Relaxed structures: CuSn with Ag on 1 of 10 Cu sites and Sb on 5 of 10 Sn sites

The cell and atoms relaxed within their starting symmetry. The learned potential PET-MAD chose the sites of any additives.

The crystal (AgCu9Sb5Sn5), relaxed in r2SCAN:
20
Lattice="6.6036 0.0019 0.0082 0.0021 7.2737 -0.0015 -0.0535 -3.6385 8.113" pbc="T T T"
Cu 0.012 -0.001 0.003
Cu 3.315 3.659 0.062
Sn 4.311 6.063 0.816
Sb 1.004 4.884 0.92
Cu 1.98 0.022 1.614
Cu 5.274 3.637 1.655
Sb 6.26 1.222 2.415
Sn 2.952 2.419 2.459
Cu 3.935 0.008 3.231
Cu 0.62 3.61 3.251
Sn 1.625 -1.257 3.95
Sb 4.906 4.851 4.067
Cu 5.877 -0.015 4.79
Cu 2.609 3.636 4.873
Sn 0.249 2.5 5.649
Sb 3.705 1.246 5.685
Ag 1.263 -0.007 6.472
Cu 4.581 3.637 6.491
Sn 5.464 -1.244 7.328
Sb 2.33 -2.497 7.352
